Relaxed structures from a DFT study of interstitial H near the interface of amorphous HfO2 on amorphous InGaZnO4

They can include metastable forms and reference structures, such as a clean host or a free molecule. Learned potentials proposed many of the starting structures, and made any amorphous part.

A periodic cell (Ga20HHf40In20O160Zn20, net moment 1 μB), relaxed in r2SCAN:
261
Lattice="11 0 0 0 11 0 0 0 26.3517" pbc="T T T"
O 7.903 1.085 0.066
O 6.048 8.413 0.128
In 1.728 9.327 0.238
O 4.387 5.693 0.402
O 5.204 0.112 0.465
Ga 0.838 4.335 0.697
O 3.435 8.267 0.664
O 10.341 5.569 0.815
In 9.599 2.106 0.923
Zn 5.243 2.06 1.029
O 0.226 7.926 1.165
O 7.626 9.819 1.545
Zn 6.929 7.454 1.593
O 7.151 5.413 1.68
In 4.861 9.588 1.817
In 1.901 1.034 1.93
O 0.708 2.798 1.933
In 9.691 9.527 1.889
O 0.775 10.258 1.891
O 1.808 5.348 1.992
Zn 7.276 0.644 2.085
Ga 8.982 5.491 2.147
In 3.647 6.568 2.14
O 3.654 2.172 2.226
O 8.734 7.428 2.303
O 6.619 2.454 2.38
O 9.216 3.653 2.588
Ga 0.682 6.784 2.552
O 9.275 0.834 2.668
O 5.298 7.756 2.803
O 3.24 10.469 2.848
Zn 2.996 3.818 2.907
Zn 6.257 4.243 3.067
O 2.067 7.77 3.226
O 5.846 10.896 3.393
O 4.505 4.937 3.502
O 10.422 5.918 3.62
Ga 1.705 9.603 3.595
In 0.06 3.82 3.732
Zn 4.261 0.996 3.767
Zn 8.214 2.463 3.911
O 10.28 9.22 3.942
O 1.234 0.602 4.106
O 1.928 3.924 4.544
O 7.454 5.859 4.546
In 9.02 7.527 4.508
In 10.203 0.305 4.596
In 5.711 7.176 4.756
Ga 6.812 10.372 4.837
O 7.234 8.634 4.919
O 6.835 3.225 5.047
O 10.14 2.625 5.142
O 8.194 0.601 5.243
O 3.749 6.606 5.356
O 2.127 9.435 5.438
O 3.75 1.795 5.456
In 3.469 4.559 5.716
Ga 6.998 4.788 6.047
In 2.02 0.622 6.105
Zn 5.455 2.28 6.193
Ga 2.945 7.985 6.218
O 5.974 0.078 6.338
H 6.271 6.471 6.468
O 9.797 7.508 6.469
O 10.97 10.73 6.505
O 4.653 8.579 6.776
Zn 0.27 8.799 6.796
Ga 10.594 3.083 6.879
O 5.295 4.302 6.886
Ga 7.771 0.875 7.081
O 10.944 4.795 7.436
O 8.227 4.877 7.434
O 1.681 7.495 7.432
O 0.974 1.964 7.546
Ga 4.815 10.24 7.494
Ga 9.613 6.112 7.608
O 9.21 2.141 7.733
O 2.857 4.38 7.749
O 6.543 2.076 7.829
Zn 5.566 7.175 7.761
O 3.093 10.815 7.79
O 8.527 10.56 8.114
Zn 1.538 5.741 8.253
In 10.46 0.461 8.464
Ga 4.6 4.418 8.747
O 7.23 7.3 8.743
Zn 2.138 2.837 8.824
In 7.895 3.381 8.947
O 0.537 9.573 8.856
O 4.521 6.304 9.139
O 5.742 10.4 9.075
O 10.206 6.713 9.346
In 7.594 9.208 9.324
Ga 2.322 9.988 9.3
O 4.088 2.663 9.376
Zn 5.586 1.374 9.453
O 6.24 4.443 9.927
O 3.662 8.843 9.885
Ga 10.869 8.369 10.108
O 2.106 5.678 10.156
O 10.104 0.986 10.438
O 7.207 1.904 10.373
O 2.142 0.311 10.492
In 6.34 6.538 10.533
Ga 3.167 7.129 10.491
O 9.027 3.956 10.628
O 1.442 2.884 10.655
O 9.257 9.085 10.682
Ga 9.611 5.698 10.797
Ga 4.908 9.831 10.977
O 1.393 8.108 11.107
O 6.449 8.752 11.1
O 4.989 0.686 11.221
In 8.383 0.605 11.446
In 3.274 1.891 11.382
Ga 1.691 4.479 11.543
Zn 0.604 0.489 11.592
O 8.174 6.448 11.648
Zn 6.806 3.333 11.71
O 4.556 6.762 11.826
O 10.962 5.201 11.931
O 3.471 3.96 12.033
In 9.88 3.232 12.477
In 8.641 8.468 12.639
O 0.086 9.91 12.637
O 4.284 9.523 12.722
Ga 4.45 5.223 12.827
O 7.98 2.169 12.932
Ga 1.031 8.348 12.976
O 6.18 4.534 13.098
O 7.974 10.496 13.098
O 10.849 1.561 13.169
O 2.723 1.092 13.274
O 2.011 6.71 13.435
O 10.397 7.447 13.39
Zn 5.559 8.314 13.386
O 1.211 3.913 13.53
Zn 7.754 5.797 13.68
O 7.215 7.639 13.859
O 9.392 4.61 14.001
Hf 0.249 5.706 14.123
Zn 3.297 10.383 14.11
Zn 10.325 10.775 14.079
Hf 1.507 2.154 14.434
Hf 7.454 0.99 14.663
O 4.256 5.533 14.659
O 1.88 8.905 14.689
O 5.699 2.282 15.075
Hf 3.003 7.154 15.226
O 4.724 8.244 15.225
Hf 5.656 4.261 15.382
O 0.723 0.356 15.523
O 9.004 10.926 15.457
O 7.335 5.221 15.644
O 8.487 2.39 15.741
O 6.111 10.857 15.74
O 2.94 2.665 15.826
O 1.674 5.661 15.82
O 0.158 2.839 15.9
O 10.222 6.043 15.905
O 3.385 10.757 16.028
Hf 9.186 4.309 16.181
Hf 4.551 1.288 16.519
Hf 10.067 1.226 16.612
Hf 5.83 9.048 16.727
Hf 1.333 9.757 16.703
O 7.522 8.096 16.91
O 2.415 7.886 17.096
O 10.821 8.294 17.114
O 5.381 4.297 17.317
Hf 1.784 3.386 17.447
Hf 0.611 6.437 17.427
O 10.888 4.356 17.642
O 5.076 7.418 17.85
O 10.501 10.633 17.834
O 8.3 4.659 17.945
O 5.868 1.491 18.04
Hf 6.752 6.135 18.134
Hf 9.053 8.796 18.121
O 9.332 2.015 18.316
O 3.48 2.304 18.256
O 2.284 10.287 18.329
O 2.119 5.173 18.537
O 5.127 9.928 18.502
O 1.034 1.977 18.584
O 7.981 10.438 18.577
Hf 3.558 8.521 18.991
Hf 5.23 3.239 19.143
O 8.117 7.221 19.179
Hf 9.831 3.819 19.298
O 10.594 6.152 19.3
Hf 6.318 0.265 19.742
Hf 9.665 0.451 19.651
Hf 2.559 0.868 19.666
O 5.836 5.326 19.676
O 1.673 7.798 19.664
O 9.985 8.934 19.968
O 6.85 2.536 20.169
O 4.564 1.288 20.364
Hf 1.391 5.789 20.356
O 8.627 4.818 20.515
O 0.517 0.189 20.597
O 4.276 7.617 20.631
O 2.998 9.947 20.602
O 0.437 4.053 20.702
O 9.696 2.24 20.761
O 4.169 3.848 20.772
O 8.11 0.195 20.941
Hf 9.262 6.728 20.888
Hf 0.802 9.142 21.024
O 2.27 2.016 21.371
O 5.987 9.937 21.437
Hf 4.683 5.739 21.568
Hf 7.564 3.564 21.739
O 0.169 7.04 21.735
Hf 0.381 2.268 21.879
O 7.913 7.848 21.861
O 2.558 5.954 21.967
Hf 4.183 9.248 22.243
Hf 4.134 2.349 22.304
O 6.516 5.222 22.268
Hf 7.896 9.795 22.403
O 2.08 8.707 22.596
O 10.073 9.562 22.567
O 4.037 0.247 22.837
O 8.955 5.63 22.839
O 6.175 2.448 22.877
O 5.079 7.405 23.073
O 8.753 2.879 23.241
O 4.15 4.3 23.188
O 0.601 0.825 23.448
Hf 1.536 6.971 23.434
O 0.432 3.419 23.516
Hf 7.262 6.732 23.556
O 8.524 0.12 24.031
O 7.24 8.779 24.125
O 3.261 2.142 24.292
Hf 9.681 4.441 24.343
Hf 10.406 10.414 24.374
O 3.977 9.289 24.503
O 6.133 0.325 24.567
Hf 7.336 2.009 24.564
O 0.106 6.032 24.584
O 2.957 6.351 24.689
Hf 4.138 0.264 24.871
O 5.902 5.865 24.871
O 0.621 8.635 24.895
Hf 1.199 2.061 24.997
Hf 3.97 4.342 25.148
O 8.51 6.404 25.226
Hf 4.589 7.432 25.285
O 8.175 3.672 25.535
O 5.533 3.075 25.737
Hf 7.275 10.042 25.8
O 10.829 0.77 25.933
O 10.707 3.31 25.898
Hf 10.172 7.278 25.869
O 9.31 9.257 25.931
O 2.229 3.706 25.994
O 2.401 0.393 26.125
Zn 6.747 4.782 26.265

A periodic cell (Ga20HHf40In20O160Zn20, charge -1), relaxed in r2SCAN:
261
Lattice="11 0 0 0 11 0 0 0 26.3517" pbc="T T T"
O 7.961 1.096 0.04
O 6.081 8.425 0.09
In 1.76 9.366 0.23
O 4.378 5.748 0.334
O 5.199 0.154 0.484
O 3.47 8.306 0.623
Ga 0.893 4.309 0.731
O 10.425 5.576 0.822
In 9.665 2.088 0.941
Zn 5.263 2.073 1.12
O 0.294 7.949 1.127
O 7.644 9.818 1.511
O 7.237 5.433 1.617
Zn 6.974 7.478 1.592
In 4.902 9.599 1.814
O 0.729 2.749 1.908
In 9.723 9.558 1.853
O 0.806 10.299 1.872
In 1.989 1.056 1.99
Zn 7.334 0.637 2.119
O 1.851 5.296 2.057
In 3.657 6.6 2.086
Ga 9.043 5.492 2.159
O 8.822 7.45 2.199
O 3.742 2.16 2.448
O 6.707 2.457 2.418
Ga 0.718 6.77 2.503
O 9.35 0.759 2.594
O 9.287 3.647 2.596
O 5.331 7.774 2.77
O 3.247 10.42 2.862
Zn 6.345 4.271 2.985
O 2.087 7.792 3.148
Zn 3.203 3.86 3.199
O 4.675 5.12 3.33
O 5.912 10.841 3.398
O 10.475 5.932 3.606
Ga 1.653 9.586 3.566
In 0.179 3.831 3.729
Zn 4.285 0.821 3.884
O 10.301 9.245 3.909
Zn 8.227 2.521 3.954
O 1.256 0.602 4.131
O 7.652 5.876 4.431
In 9.061 7.546 4.449
In 10.206 0.342 4.559
O 1.985 3.811 4.691
In 5.608 7.008 4.703
Ga 6.89 10.26 4.821
O 7.214 8.495 4.851
O 8.194 0.653 5.142
O 10.159 2.658 5.116
O 6.877 3.307 5.122
O 3.501 6.505 5.251
O 1.894 9.326 5.437
O 4.011 0.856 5.792
Ga 7.269 4.887 5.943
In 3.642 4.502 5.956
Zn 5.215 2.504 6.141
Ga 2.816 7.906 6.149
In 1.93 0.502 6.162
O 5.761 5.814 6.471
O 9.828 7.529 6.45
O 6.292 10.733 6.47
O 10.857 10.787 6.522
O 4.519 8.544 6.685
Ga 10.634 3.066 6.849
Zn 0.244 8.859 6.794
Ga 7.698 0.942 6.993
Ga 4.658 10.347 7.232
O 0.114 4.757 7.407
O 8.283 5.1 7.523
Ga 9.883 6.099 7.545
O 1.648 7.516 7.521
O 0.968 1.947 7.578
O 6.454 2.198 7.662
O 9.18 2.233 7.694
Zn 5.111 7.08 7.803
O 2.917 10.67 7.85
O 3.029 4.461 8.072
H 7.51 6.695 8.127
O 8.462 10.723 8.193
Zn 1.66 5.796 8.35
In 10.383 0.535 8.51
O 6.989 7.343 8.643
Zn 2.155 2.782 8.816
In 7.787 3.418 8.881
O 0.424 9.623 8.879
O 5.514 10.37 8.946
In 7.373 9.34 9.189
O 10.186 6.73 9.338
Zn 5.54 1.29 9.366
Ga 2.239 9.906 9.367
O 4.033 2.531 9.467
O 4.463 6.352 9.452
Ga 4.288 4.426 9.595
O 3.576 8.817 10.02
O 6.181 4.477 10.071
Ga 10.73 8.42 10.094
O 7.158 1.931 10.271
O 2.054 5.728 10.303
O 9.998 1.06 10.514
O 9.013 3.966 10.504
O 2.089 0.177 10.639
O 9.082 9.108 10.596
O 1.468 2.811 10.686
In 6.279 6.611 10.66
Ga 9.609 5.675 10.765
Ga 3.062 7.201 10.755
O 6.375 8.763 10.985
O 1.246 8.159 11.132
Ga 4.813 9.844 11.062
O 5.074 0.643 11.311
In 8.192 0.552 11.369
In 3.303 1.74 11.382
Zn 0.499 0.484 11.596
O 3.677 4.06 11.638
Ga 1.674 4.404 11.557
O 8.176 6.456 11.601
Zn 6.698 3.269 11.698
O 10.911 5.084 11.931
O 4.532 6.802 12.019
In 9.768 3.154 12.344
In 8.632 8.511 12.615
O 10.862 9.878 12.627
O 4.183 9.41 12.773
O 7.913 2.14 12.883
Ga 4.441 5.179 12.858
Ga 0.934 8.38 13.001
O 6.165 4.496 13.138
O 7.871 10.496 13.084
O 10.887 1.632 13.176
O 2.786 1.134 13.335
O 1.964 6.748 13.395
O 10.348 7.388 13.365
Zn 5.503 8.257 13.448
O 1.476 3.979 13.469
Zn 7.778 5.781 13.656
O 7.209 7.617 13.791
O 9.406 4.543 13.961
Hf 0.231 5.673 14.073
Zn 3.318 10.388 14.127
Zn 10.331 10.854 14.093
Hf 1.532 2.208 14.416
Hf 7.418 0.973 14.643
O 4.187 5.464 14.669
O 1.808 8.922 14.682
O 5.683 2.278 15.098
Hf 2.958 7.162 15.193
O 4.706 8.185 15.294
Hf 5.654 4.256 15.391
O 8.982 10.938 15.441
O 0.723 0.38 15.507
O 7.34 5.219 15.608
O 8.477 2.393 15.703
O 6.087 10.846 15.738
O 2.947 2.664 15.85
O 1.653 5.665 15.784
O 0.161 2.874 15.859
O 10.212 6.032 15.859
O 3.368 10.742 16.041
Hf 9.174 4.309 16.152
Hf 4.541 1.277 16.539
Hf 10.06 1.249 16.58
Hf 5.817 9.045 16.748
Hf 1.316 9.773 16.703
O 7.507 8.08 16.907
O 2.385 7.886 17.072
O 10.796 8.294 17.093
O 5.406 4.336 17.333
Hf 1.789 3.398 17.449
Hf 0.594 6.442 17.394
O 10.887 4.363 17.625
O 10.505 10.649 17.789
O 8.3 4.667 17.923
O 5.08 7.44 17.906
O 5.881 1.516 18.036
Hf 6.75 6.145 18.144
Hf 9.043 8.799 18.11
O 9.327 2.014 18.286
O 3.487 2.318 18.268
O 2.269 10.297 18.334
O 2.119 5.191 18.514
O 5.113 9.966 18.494
O 7.972 10.443 18.547
O 1.031 1.99 18.573
Hf 3.557 8.54 19.005
Hf 5.245 3.256 19.151
O 8.13 7.233 19.181
Hf 9.835 3.807 19.274
O 10.599 6.182 19.275
Hf 9.694 0.441 19.629
Hf 6.336 0.285 19.738
Hf 2.571 0.879 19.672
O 5.845 5.348 19.692
O 1.682 7.82 19.664
O 9.997 9.017 19.932
O 6.865 2.558 20.178
Hf 1.396 5.81 20.337
O 4.583 1.306 20.363
O 8.63 4.809 20.483
O 0.548 0.208 20.583
O 4.28 7.642 20.642
O 3.024 9.976 20.599
O 9.734 2.23 20.722
O 0.432 4.077 20.685
O 4.181 3.865 20.77
O 8.134 0.205 20.913
Hf 9.274 6.7 20.88
Hf 0.804 9.166 21.022
O 2.286 2.041 21.366
O 6.015 9.948 21.425
Hf 4.692 5.76 21.576
O 0.17 7.055 21.711
Hf 7.583 3.588 21.756
O 7.952 7.847 21.846
Hf 0.395 2.286 21.876
O 2.562 5.966 21.946
Hf 4.158 2.367 22.306
O 6.531 5.242 22.262
Hf 4.202 9.275 22.25
Hf 7.928 9.794 22.376
O 10.116 9.574 22.531
O 2.097 8.727 22.578
O 4.079 0.275 22.833
O 8.967 5.601 22.808
O 6.208 2.468 22.893
O 5.107 7.431 23.066
O 8.823 2.861 23.199
O 4.174 4.318 23.184
O 0.635 0.839 23.427
Hf 1.547 6.994 23.424
O 0.473 3.437 23.509
Hf 7.293 6.741 23.557
O 8.561 0.13 23.988
O 7.288 8.791 24.099
O 3.287 2.155 24.278
Hf 9.721 4.444 24.331
Hf 10.444 10.417 24.354
Hf 7.417 1.979 24.542
O 3.996 9.324 24.486
O 6.168 0.331 24.578
O 0.12 6.05 24.562
O 2.971 6.383 24.647
Hf 4.174 0.295 24.884
O 5.936 5.881 24.853
O 0.65 8.65 24.875
Hf 1.228 2.065 24.997
Hf 3.993 4.358 25.154
O 8.553 6.405 25.2
Hf 4.612 7.452 25.267
O 8.177 3.686 25.459
O 5.511 3.103 25.818
Hf 7.315 10.041 25.796
O 10.861 0.758 25.893
O 10.728 3.313 25.893
Hf 10.205 7.285 25.873
O 9.344 9.266 25.899
O 2.256 3.71 25.988
O 2.44 0.443 26.138
Zn 6.772 4.778 26.238

A periodic cell (Ga20HHf40In20O160Zn20, charge +1), relaxed in r2SCAN:
261
Lattice="11 0 0 0 11 0 0 0 26.3517" pbc="T T T"
O 7.898 1.052 0.063
O 6.05 8.408 0.125
In 1.724 9.343 0.225
O 4.415 5.71 0.422
O 5.21 0.107 0.465
O 3.444 8.29 0.647
Ga 0.896 4.334 0.701
In 9.575 2.149 0.876
O 10.424 5.611 0.88
Zn 5.239 2.039 0.979
O 0.198 7.981 1.131
O 7.647 9.771 1.546
Zn 6.975 7.481 1.577
O 7.181 5.415 1.673
In 4.856 9.578 1.793
In 1.905 1.069 1.897
In 9.713 9.565 1.854
O 0.77 10.303 1.878
Zn 7.288 0.606 2.038
O 0.732 2.833 1.958
O 1.873 5.361 1.981
In 3.642 6.637 2.12
O 3.674 2.208 2.204
Ga 9.01 5.491 2.155
O 8.767 7.416 2.33
O 6.599 2.402 2.385
Ga 0.681 6.771 2.457
O 9.227 3.675 2.626
O 9.259 0.886 2.666
O 5.365 7.778 2.82
O 3.24 10.489 2.82
Zn 3.023 3.852 2.901
Zn 6.19 4.191 2.872
O 2.022 7.839 3.103
O 5.855 10.846 3.387
O 4.584 4.994 3.509
O 10.501 5.919 3.636
Ga 1.691 9.638 3.565
Zn 4.254 0.987 3.707
Zn 8.166 2.457 3.842
In 0.105 3.816 3.77
O 10.24 9.286 3.932
O 1.234 0.629 4.1
In 9.197 7.507 4.471
In 10.195 0.368 4.593
O 2 3.954 4.552
O 7.609 6.039 4.628
In 5.626 6.931 4.684
Ga 6.794 10.468 4.854
O 6.799 3.261 5.036
O 3.544 6.736 5.064
O 10.179 2.645 5.194
O 7.267 8.68 5.173
O 8.165 0.675 5.251
O 3.745 1.782 5.394
O 2.072 9.443 5.423
In 3.544 4.727 5.663
Ga 7.239 4.783 5.941
In 2.016 0.637 6.094
Zn 5.431 2.182 6.087
H 7.503 8.615 6.116
Ga 2.95 8.018 6.18
O 5.933 0.093 6.348
O 5.572 5.505 6.373
O 9.816 7.555 6.488
O 10.954 10.748 6.498
O 4.725 8.46 6.721
Zn 0.333 8.817 6.803
Ga 10.614 3.076 6.943
Ga 7.735 0.998 7.109
O 0.039 4.803 7.406
O 8.305 4.905 7.433
O 1.742 7.47 7.44
Ga 4.839 10.129 7.494
O 0.984 1.946 7.597
Ga 9.72 6.122 7.609
O 6.461 2.262 7.713
O 3.169 4.475 7.67
Zn 5.503 6.943 7.728
O 3.107 10.722 7.709
O 9.179 2.177 7.773
O 8.443 10.559 8.021
Zn 1.672 5.656 8.178
In 10.38 0.405 8.445
O 7.161 7.321 8.639
O 0.552 9.56 8.851
In 7.781 3.473 8.959
O 5.728 10.431 9.047
Zn 2.003 2.308 9.163
Ga 4.159 4.536 9.32
O 4.481 6.437 9.271
O 10.242 6.696 9.338
In 7.531 9.223 9.302
Ga 2.339 10.006 9.27
Zn 5.477 1.396 9.462
O 3.921 2.672 9.566
O 6.077 4.484 10.032
O 3.62 8.912 9.988
O 2.365 5.423 10.147
Ga 10.867 8.362 10.099
O 2.12 0.484 10.284
O 7.154 1.958 10.292
O 10.066 0.939 10.406
In 6.312 6.605 10.546
O 9.018 3.98 10.591
Ga 3.131 7.159 10.572
O 9.239 9.054 10.622
Ga 9.613 5.708 10.793
O 1.325 2.778 10.946
O 1.373 7.933 11.08
O 6.443 8.77 11.094
Ga 4.881 9.847 11.116
O 5.032 0.669 11.322
In 8.302 0.66 11.387
Zn 0.622 0.624 11.565
In 3.361 1.842 11.581
O 8.159 6.457 11.61
Zn 6.73 3.336 11.723
Ga 1.682 4.421 11.67
O 10.977 5.234 11.922
O 4.53 6.751 11.885
O 3.488 3.927 12.132
In 9.846 3.244 12.46
In 8.565 8.455 12.58
O 0.242 9.953 12.555
O 4.18 9.399 12.779
O 7.915 2.179 12.895
Ga 4.45 5.232 12.895
Ga 1.038 8.34 12.974
O 8.016 10.503 13.033
O 10.759 1.562 13.192
O 6.175 4.536 13.154
O 2.615 1.01 13.325
O 1.994 6.698 13.44
O 10.37 7.496 13.373
Zn 5.488 8.246 13.474
O 1.159 3.922 13.59
Zn 7.741 5.795 13.728
O 7.189 7.623 13.849
O 9.366 4.613 13.993
Zn 10.277 10.723 13.972
Hf 0.204 5.736 14.136
Zn 3.265 10.325 14.159
Hf 1.416 2.126 14.47
Hf 7.405 0.971 14.629
O 4.242 5.519 14.721
O 1.829 8.863 14.736
O 5.641 2.261 15.062
Hf 2.975 7.142 15.261
O 4.696 8.221 15.314
Hf 5.657 4.239 15.401
O 8.958 10.883 15.387
O 0.659 0.322 15.514
O 8.415 2.36 15.723
O 7.328 5.211 15.695
O 6.078 10.834 15.723
O 2.868 2.622 15.841
O 1.632 5.665 15.822
O 0.072 2.798 15.924
O 10.182 6.022 15.919
O 3.336 10.738 16.058
Hf 9.181 4.268 16.201
Hf 4.517 1.265 16.52
Hf 9.988 1.161 16.573
Hf 1.301 9.743 16.715
Hf 5.835 9.037 16.763
O 7.516 8.055 16.92
O 2.396 7.86 17.131
O 10.801 8.266 17.128
O 5.364 4.274 17.332
Hf 0.595 6.418 17.443
Hf 1.763 3.356 17.479
O 10.885 4.343 17.647
O 10.479 10.61 17.824
O 5.087 7.404 17.898
O 5.851 1.469 18.029
O 8.306 4.616 17.97
Hf 6.751 6.11 18.13
Hf 9.039 8.759 18.132
O 9.329 1.993 18.299
O 3.467 2.274 18.258
O 2.248 10.265 18.351
O 2.117 5.145 18.546
O 5.104 9.922 18.514
O 7.964 10.412 18.559
O 1.024 1.986 18.663
Hf 3.548 8.498 18.997
Hf 5.217 3.214 19.14
O 8.121 7.183 19.186
Hf 9.832 3.794 19.304
O 10.596 6.122 19.319
Hf 9.667 0.436 19.638
Hf 6.312 0.252 19.734
Hf 2.558 0.844 19.674
O 5.847 5.292 19.688
O 1.671 7.769 19.681
O 9.983 8.908 19.975
O 6.844 2.5 20.154
O 4.561 1.272 20.366
Hf 1.397 5.762 20.366
O 0.506 0.171 20.611
O 8.648 4.793 20.552
O 4.275 7.599 20.645
O 2.994 9.924 20.61
O 0.438 4.031 20.722
O 9.684 2.216 20.761
O 4.163 3.831 20.775
O 8.112 0.172 20.924
Hf 9.271 6.714 20.899
Hf 0.804 9.12 21.026
O 2.275 1.991 21.381
O 5.987 9.924 21.438
Hf 4.696 5.719 21.563
Hf 7.545 3.532 21.717
O 0.178 7.023 21.748
Hf 0.384 2.239 21.859
O 7.901 7.835 21.853
O 2.569 5.931 21.977
Hf 4.187 9.226 22.234
Hf 4.133 2.333 22.3
O 6.532 5.203 22.273
Hf 7.894 9.782 22.389
O 2.086 8.689 22.601
O 10.069 9.546 22.57
O 4.036 0.228 22.83
O 6.173 2.418 22.875
O 8.981 5.669 22.873
O 5.094 7.388 23.08
O 8.727 2.901 23.245
O 4.168 4.287 23.194
O 0.617 0.813 23.448
Hf 1.55 6.955 23.43
O 0.422 3.397 23.51
Hf 7.272 6.721 23.548
O 8.522 0.124 24.014
O 7.256 8.76 24.125
O 3.274 2.126 24.289
Hf 9.709 4.42 24.327
Hf 10.407 10.418 24.356
O 3.978 9.273 24.498
O 6.135 0.305 24.563
Hf 7.331 1.991 24.561
O 0.118 6.021 24.595
O 2.971 6.338 24.702
Hf 4.139 0.247 24.851
O 5.909 5.841 24.866
O 0.622 8.639 24.884
Hf 1.216 2.065 24.986
Hf 4.013 4.346 25.151
O 8.501 6.363 25.279
Hf 4.601 7.425 25.269
O 8.256 3.604 25.602
O 5.584 3.073 25.722
Hf 10.175 7.282 25.846
Hf 7.284 10.023 25.785
O 10.82 0.801 25.925
O 10.76 3.348 25.908
O 9.311 9.26 25.907
O 2.282 3.684 26.006
O 2.405 0.394 26.122
Zn 6.853 4.815 26.216
